Relaxed structures from a DFT study of a free-standing (100) film of 6 cation layers cut from β (C2/m) Ga2O3; indexed on a 12.2 × 3.0 × 5.8 Å cell, 2×1 cell, with 4 HF taken up on each face per 35 Å² cell

They can include metastable forms, forms that only their symmetry keeps from distorting, and reference structures, such as a clean host or a free molecule. Many lattices were held, and may come from another functional. Learned potentials proposed many of the starting structures, and made any amorphous part.

A film (8 F, 24 Ga, 8 H and 36 O atoms), relaxed in r2SCAN+rVV10:
76
Lattice="6.0842 0 0 0 5.8131 0 0 0 35.7" pbc="T T F"
F 0.91 4.801 7.003
H 0.522 4.011 7.429
H 2.16 5.382 7.567
H 4.229 2.787 7.848
F 2.959 0.01 7.89
H 3.066 1.714 7.861
O 3.275 2.657 8.052
F 5.956 2.889 8.075
O 1.542 1.678 9.913
O 1.519 4.277 9.902
F 4.681 1.363 9.957
Ga 0.094 2.961 9.965
Ga 2.95 3.016 9.975
O 4.573 4.046 9.996
Ga 1.554 0.076 10.785
Ga 4.604 5.584 10.959
O 3.055 0.013 11.871
O 0.021 2.836 11.934
O 3.065 2.835 11.929
O 0.062 5.812 11.886
Ga 4.586 2.846 12.967
Ga 1.543 2.866 12.968
O 4.592 4.473 13.841
Ga 0.043 5.675 13.813
Ga 3.065 5.679 13.809
O 1.556 4.458 13.898
O 1.555 1.273 13.964
O 4.594 1.267 13.963
O 0.032 0.099 15.796
O 3.079 0.1 15.797
O 0.035 2.714 15.882
O 3.082 2.715 15.884
Ga 1.559 1.508 15.956
Ga 4.6 1.503 15.956
Ga 0.038 4.319 16.776
Ga 3.08 4.321 16.775
O 1.559 4.362 17.811
O 4.601 4.362 17.813
O 1.559 1.37 17.888
O 4.601 1.369 17.889
Ga 0.038 1.41 18.925
Ga 3.081 1.411 18.925
Ga 1.559 4.227 19.744
Ga 4.602 4.221 19.744
O 0.041 3.016 19.816
O 3.078 3.016 19.818
O 0.038 5.63 19.903
O 3.076 5.632 19.904
O 1.554 4.463 21.737
O 4.599 4.457 21.735
O 4.6 1.273 21.802
Ga 0.025 0.051 21.891
Ga 3.088 0.054 21.887
O 1.553 1.256 21.858
Ga 1.547 2.883 22.733
Ga 4.589 2.865 22.732
O 0.027 2.896 23.771
O 3.067 2.894 23.766
O 0.016 5.718 23.829
O 3.108 5.731 23.815
Ga 1.565 0.145 24.741
Ga 4.6 5.654 24.916
O 1.535 1.683 25.703
Ga 5.997 2.714 25.726
Ga 3.14 2.767 25.734
F 1.64 4.365 25.742
O 4.565 1.453 25.799
O 4.588 4.052 25.787
F 2.917 2.842 27.624
O 0.237 3.075 27.649
H 0.029 4.018 27.837
F 6.009 5.724 27.804
H 1.192 2.945 27.851
H 5.211 0.353 28.129
H 3.572 1.724 28.27
F 3.964 0.936 28.697

A film (8 F, 24 Ga, 8 H and 36 O atoms), relaxed in r2SCAN+rVV10:
76
Lattice="6.0842 0 0 0 5.8131 0 0 0 35" pbc="T T F"
F 5.157 4.785 6.975
H 5.552 4.005 7.41
H 3.914 5.377 7.544
H 3.018 1.716 7.846
H 1.86 2.793 7.837
F 3.119 0.01 7.87
O 2.814 2.659 8.039
F 0.132 2.892 8.063
F 1.414 1.365 9.945
O 4.55 1.677 9.902
O 4.572 4.278 9.89
Ga 3.141 3.014 9.964
Ga 5.997 2.962 9.953
O 1.52 4.045 9.984
Ga 4.542 0.076 10.776
Ga 1.492 5.585 10.944
O 3.04 0.014 11.859
O 3.032 2.836 11.918
O 6.075 2.836 11.922
O 6.036 5.812 11.873
Ga 1.511 2.847 12.956
Ga 4.554 2.866 12.957
O 1.508 4.474 13.831
Ga 3.036 5.678 13.797
Ga 6.059 5.675 13.801
O 4.545 4.458 13.886
O 1.509 1.267 13.952
O 4.548 1.273 13.952
O 3.028 0.1 15.785
O 6.073 0.099 15.785
Ga 1.511 1.502 15.945
Ga 4.552 1.508 15.944
O 3.029 2.715 15.871
O 6.075 2.714 15.869
Ga 3.033 4.321 16.762
Ga 6.073 4.319 16.763
O 1.511 4.364 17.797
O 4.553 4.363 17.799
O 1.51 1.371 17.877
O 4.553 1.373 17.876
Ga 3.032 1.415 18.912
Ga 6.073 1.415 18.912
Ga 1.512 4.231 19.728
Ga 4.554 4.224 19.731
O 3.03 3.02 19.804
O 6.077 3.02 19.804
O 3.03 5.634 19.888
O 6.074 5.634 19.888
O 1.51 4.468 21.722
O 4.552 4.461 21.723
O 1.51 1.263 21.835
O 4.551 1.28 21.783
Ga 3.041 0.059 21.871
Ga 6.063 0.06 21.871
Ga 1.509 2.888 22.716
Ga 4.55 2.868 22.72
O 3.026 2.893 23.756
O 6.075 2.891 23.754
O 3.056 5.738 23.801
O 6.05 5.741 23.802
Ga 1.512 0.16 24.723
Ga 4.553 5.667 24.892
O 1.508 1.683 25.716
Ga 3.119 2.745 25.719
Ga 5.975 2.735 25.714
F 1.512 4.37 25.694
O 4.544 1.457 25.792
O 4.556 4.058 25.751
O 0.174 3.036 27.649
F 2.836 3.1 27.568
H 3.085 4.47 27.844
H 1.125 2.899 27.851
H 6.054 3.974 27.874
F 3.246 5.433 27.982
H 4.753 5.642 28.025
F 5.713 5.592 28.023

A film (8 F, 24 Ga, 8 H and 36 O atoms), relaxed in r2SCAN+rVV10:
76
Lattice="6.0842 0 0 0 5.8131 0 0 0 35.5" pbc="T T F"
F 0.893 4.788 7.012
H 0.5 4.005 7.443
H 2.137 5.377 7.577
F 2.934 0.009 7.899
H 3.036 1.714 7.876
H 4.196 2.79 7.865
O 3.242 2.657 8.069
F 5.924 2.889 8.093
O 1.508 1.676 9.933
O 1.485 4.275 9.922
F 4.648 1.363 9.977
Ga 0.059 2.958 9.983
Ga 2.916 3.014 9.994
O 4.539 4.044 10.013
Ga 1.519 0.074 10.805
Ga 4.569 5.582 10.976
O 3.021 0.01 11.889
O 3.032 2.833 11.948
O 0.026 5.81 11.904
O 6.072 2.834 11.953
Ga 4.553 2.843 12.986
Ga 1.51 2.863 12.987
Ga 0.005 5.671 13.832
Ga 3.029 5.676 13.828
O 1.519 4.455 13.917
O 4.556 4.469 13.862
O 1.517 1.27 13.983
O 4.556 1.263 13.982
O 3.04 0.097 15.817
O 6.077 0.095 15.816
O 3.041 2.71 15.903
O 6.078 2.71 15.901
Ga 1.518 1.504 15.977
Ga 4.559 1.499 15.978
Ga 3.038 4.317 16.793
Ga 6.08 4.315 16.794
O 1.517 4.359 17.829
O 4.559 4.359 17.831
O 1.517 1.367 17.909
O 4.56 1.367 17.911
Ga 3.039 1.409 18.945
Ga 6.081 1.407 18.947
O 3.037 3.014 19.838
O 6.083 3.013 19.838
Ga 1.518 4.224 19.762
Ga 4.561 4.22 19.762
O 0 5.627 19.923
O 3.037 5.629 19.922
O 4.565 1.269 21.824
O 1.519 4.461 21.757
O 4.562 4.456 21.754
Ga 6.075 0.048 21.911
Ga 3.05 0.052 21.906
O 1.518 1.255 21.874
Ga 4.564 2.864 22.749
Ga 1.517 2.88 22.752
O 3.04 2.893 23.782
O 6.083 2.899 23.79
O 3.067 5.729 23.836
O 6.065 5.715 23.847
Ga 1.527 0.135 24.767
Ga 4.56 5.665 24.93
O 1.509 1.68 25.714
Ga 3.127 2.757 25.739
O 4.563 1.462 25.816
Ga 5.987 2.74 25.755
O 4.552 4.062 25.804
F 1.577 4.343 25.76
F 0.204 3.071 27.598
O 2.883 2.78 27.73
F 3.087 0.095 27.918
H 1.932 2.966 27.901
H 3.007 1.835 27.979
H 5.668 4.261 28.126
H 3.951 5.536 28.133
F 5.338 5.108 28.488

A film (8 F, 24 Ga, 8 H and 36 O atoms), relaxed in r2SCAN+rVV10:
76
Lattice="6.0842 0 0 0 5.8131 0 0 0 35.8" pbc="T T F"
F 2.096 1.007 6.997
H 2.501 1.771 7.451
H 0.88 0.381 7.597
H 4.912 2.964 7.906
H 6.079 4.033 7.918
F 0.099 5.733 7.935
F 3.176 2.866 8.13
O 5.866 3.092 8.11
O 1.537 1.45 9.936
O 4.568 1.68 10.023
Ga 0.105 2.711 10.03
Ga 2.961 2.76 10.019
O 1.514 4.05 9.998
F 4.465 4.36 10.033
Ga 1.508 5.665 10.848
Ga 4.542 0.154 11.004
O 0.005 5.763 11.928
O 3.002 5.781 11.943
O 3.044 2.85 11.992
O 6.077 2.848 11.989
Ga 1.519 2.867 13.025
Ga 4.56 2.886 13.033
Ga 0 5.681 13.869
Ga 3.027 5.679 13.873
O 1.512 1.276 14.018
O 4.559 1.276 14.003
O 1.512 4.462 13.953
O 4.557 4.477 13.952
O 3.037 0.111 15.855
O 6.077 0.112 15.855
O 3.039 2.721 15.937
O 6.076 2.722 15.938
Ga 1.515 1.515 16.013
Ga 4.559 1.51 16.011
Ga 3.037 4.327 16.83
Ga 6.079 4.329 16.83
O 1.516 1.384 17.946
O 4.558 1.385 17.947
O 1.516 4.373 17.865
O 4.558 4.374 17.866
Ga 3.036 1.43 18.983
Ga 6.079 1.431 18.983
Ga 1.516 4.249 19.801
Ga 4.557 4.242 19.799
O 3.034 3.036 19.874
O 6.081 3.037 19.876
O 3.035 5.646 19.956
O 6.079 5.647 19.956
O 1.517 4.482 21.809
O 4.554 4.482 21.793
Ga 3.042 0.078 21.942
Ga 6.068 0.079 21.937
O 1.515 1.281 21.859
O 4.554 1.297 21.856
Ga 1.519 2.873 22.778
Ga 4.562 2.891 22.787
O 0.003 2.909 23.818
O 3.035 2.911 23.822
O 3.048 5.808 23.882
O 6.043 5.791 23.867
Ga 1.5 5.605 24.803
Ga 4.551 0.095 24.964
F 1.423 1.4 25.775
O 4.558 1.71 25.812
Ga 6.005 2.999 25.79
Ga 3.149 3.051 25.781
O 1.527 4.08 25.786
O 4.581 4.31 25.874
O 2.824 2.668 27.7
F 0.136 2.895 27.679
F 3.143 0.027 27.868
H 3.036 1.726 27.89
H 1.87 2.795 27.903
H 3.927 5.383 28.206
H 5.551 3.998 28.354
F 5.15 4.767 28.803

A film (8 F, 24 Ga, 8 H and 36 O atoms), relaxed in r2SCAN+rVV10:
76
Lattice="6.0842 0 0 0 5.8131 0 0 0 35" pbc="T T F"
F 0.211 5.441 7.044
F 2.681 5.595 6.981
H 1.72 5.652 6.987
H 4.176 2.903 7.121
H 3.022 3.979 7.11
H 0.055 4.472 7.156
O 3.226 3.039 7.326
F 5.897 3.103 7.402
O 1.514 1.435 9.16
O 4.561 1.66 9.223
Ga 0.089 2.717 9.249
O 1.525 4.035 9.248
Ga 2.944 2.71 9.257
F 4.566 4.34 9.296
Ga 1.52 5.656 10.084
Ga 4.564 0.148 10.23
O 3.049 2.827 11.218
O 6.074 2.83 11.216
O 0.021 5.768 11.167
O 3.022 5.77 11.165
Ga 1.519 2.852 12.246
Ga 4.562 2.874 12.265
Ga 0.007 5.669 13.099
Ga 3.034 5.669 13.098
O 1.52 1.264 13.246
O 4.563 1.264 13.233
O 1.521 4.449 13.173
O 4.562 4.466 13.18
O 0 0.098 15.082
O 3.042 0.098 15.082
Ga 1.521 1.504 15.239
Ga 4.563 1.498 15.237
O 3.044 2.708 15.162
O 6.082 2.708 15.162
Ga -0.001 4.315 16.054
Ga 3.042 4.315 16.054
O 1.521 4.354 17.09
O 4.563 4.355 17.09
O 1.521 1.366 17.171
O 4.564 1.366 17.172
Ga 0.001 1.406 18.208
Ga 3.042 1.405 18.208
Ga 1.522 4.222 19.024
Ga 4.562 4.217 19.021
O 0.002 3.013 19.101
O 3.04 3.012 19.099
O 0.001 5.622 19.18
O 3.042 5.621 19.179
O 1.524 4.456 21.031
O 4.561 4.456 21.016
O 1.523 1.254 21.08
O 4.562 1.27 21.081
Ga 3.05 0.051 21.165
Ga 6.076 0.052 21.161
Ga 1.526 2.845 21.998
Ga 4.569 2.865 22.01
O 0.011 2.882 23.04
O 3.042 2.883 23.044
O 3.056 5.781 23.105
O 6.054 5.764 23.091
Ga 1.51 5.577 24.03
Ga 4.56 0.065 24.184
F 1.434 1.372 25
O 4.567 1.68 25.033
Ga 3.157 3.019 25.001
Ga 6.014 2.969 25.011
O 1.536 4.051 25.009
O 4.589 4.28 25.094
O 2.836 2.64 26.922
F 0.145 2.863 26.9
F 3.154 0 27.094
H 3.049 1.699 27.113
H 1.882 2.767 27.126
H 3.939 5.355 27.428
H 5.562 3.968 27.572
F 5.164 4.739 28.019

A film (8 F, 24 Ga, 8 H and 36 O atoms), relaxed in r2SCAN+rVV10:
76
Lattice="6.0842 0 0 0 5.8131 0 0 0 35.8" pbc="T T F"
F 3.933 0.738 7.016
H 4.721 0.362 7.403
H 3.296 2.15 7.612
H 1.919 2.905 7.845
O 2.877 2.931 8.047
H 6.059 4.543 8.009
F 6.008 5.526 7.991
F 0.181 3.138 8.185
O 4.519 1.449 9.911
O 1.491 1.674 10.007
Ga 5.955 2.71 10.013
Ga 3.096 2.762 10.023
O 4.538 4.045 10.018
F 1.599 4.343 10.035
Ga 4.551 5.671 10.838
Ga 1.517 0.15 10.992
O 3.057 5.782 11.933
O 6.056 5.762 11.917
O 3.015 2.838 11.989
O 6.072 2.837 11.978
Ga 1.499 2.878 13.028
Ga 4.545 2.861 13.012
O 1.506 4.471 13.942
O 4.552 4.455 13.941
Ga 3.038 5.673 13.863
Ga 6.063 5.675 13.858
O 1.504 1.268 13.995
O 4.553 1.269 14.008
O 3.03 0.102 15.844
O 6.071 0.103 15.845
O 3.029 2.711 15.924
O 6.075 2.712 15.925
Ga 1.509 1.501 16
Ga 4.553 1.506 16.003
Ga 3.029 4.317 16.816
Ga 6.073 4.319 16.815
O 1.51 1.368 17.933
O 4.552 1.369 17.935
O 1.509 4.359 17.853
O 4.551 4.357 17.85
Ga 3.031 1.406 18.97
Ga 6.075 1.407 18.97
Ga 1.51 4.223 19.786
Ga 4.551 4.218 19.782
O 3.028 3.013 19.86
O 6.074 3.014 19.862
O 3.029 5.622 19.94
O 6.071 5.622 19.941
O 1.507 1.254 21.84
O 4.546 1.271 21.84
O 1.509 4.457 21.792
O 4.546 4.457 21.777
Ga 3.035 0.051 21.925
Ga 6.059 0.053 21.921
Ga 1.51 2.845 22.758
Ga 4.553 2.866 22.769
O 3.026 2.884 23.803
O 6.079 2.881 23.799
O 6.035 5.765 23.85
O 3.037 5.782 23.864
Ga 1.49 5.578 24.788
Ga 4.54 0.066 24.944
F 1.414 1.371 25.76
O 4.548 1.68 25.792
Ga 3.139 3.021 25.761
Ga 5.995 2.968 25.77
O 1.518 4.051 25.768
O 4.572 4.281 25.854
O 2.815 2.642 27.681
F 0.124 2.862 27.659
F 3.132 0.001 27.85
H 3.027 1.701 27.873
H 1.86 2.769 27.884
H 3.914 5.353 28.188
H 5.535 3.963 28.334
F 5.132 4.731 28.784
